Trigonal Y5B from first principles

Y5B was modelled from Y5C (R-3m; itself a constructed crystal) by replacing C by B.

Method
Structure relaxed by r2SCAN in the program VASP. Relaxed separately: PBEsol (Quantum ESPRESSO) and the machine-learned potential MACE-MPA-0.

Computing times, on virtual CPUs of a shared Intel Xeon server
Method | k-points | One run
r2SCAN (VASP) | 12×12×12 | not given
PBEsol (Quantum ESPRESSO) | 12×12×12 | 3.5 min on 8 CPUs
r2SCAN-L (VASP) | 12×12×12 | not given
MACE-MPA-0 | n/a | under 1 s on 1 CPU
One run is the wall time to compute the 6-atom cell from scratch, at fixed geometry with those k-points, plus any analysis of its bands, orbitals and charges, which differs between methods.

The density of states is a broadened average over interpolated bands, and can be 20% or more from the value at the Fermi level itself.

Structure
The crystal is trigonal (R-3m). Its primitive cell in fractional coordinates:
a, b, c = 3.637, 3.637, 15.511 Å; α, β, γ = 96.73°, 96.73°, 60°
B 0.5 0.5 0.5
Y 0 0 0
Y 0.2002 0.2002 0.6005
Y 0.7998 0.7998 0.3995
Y 0.3966 0.3966 0.1897
Y 0.6034 0.6034 0.8103

Properties
Method | Formation energy (eV/atom) | Volume per atom (Å³) | Bulk modulus (GPa) | Density of states within 0.4 eV of E_F (states/eV per atom)
r2SCAN | 0.027 | 29.34 | n/a | 1.46
PBEsol | 0.050 | 27.26 | n/a | 1.39
MACE-MPA-0 | 0.025 | 28.68 | 40 | n/a

It has no band gap in r2SCAN, and the states at the Fermi level are mainly Y d and Y p.

Stability
At 0 K, MACE-MPA-0 finds no imaginary vibration in a supercell of 24 atoms. In r2SCAN it is unstable against its elements.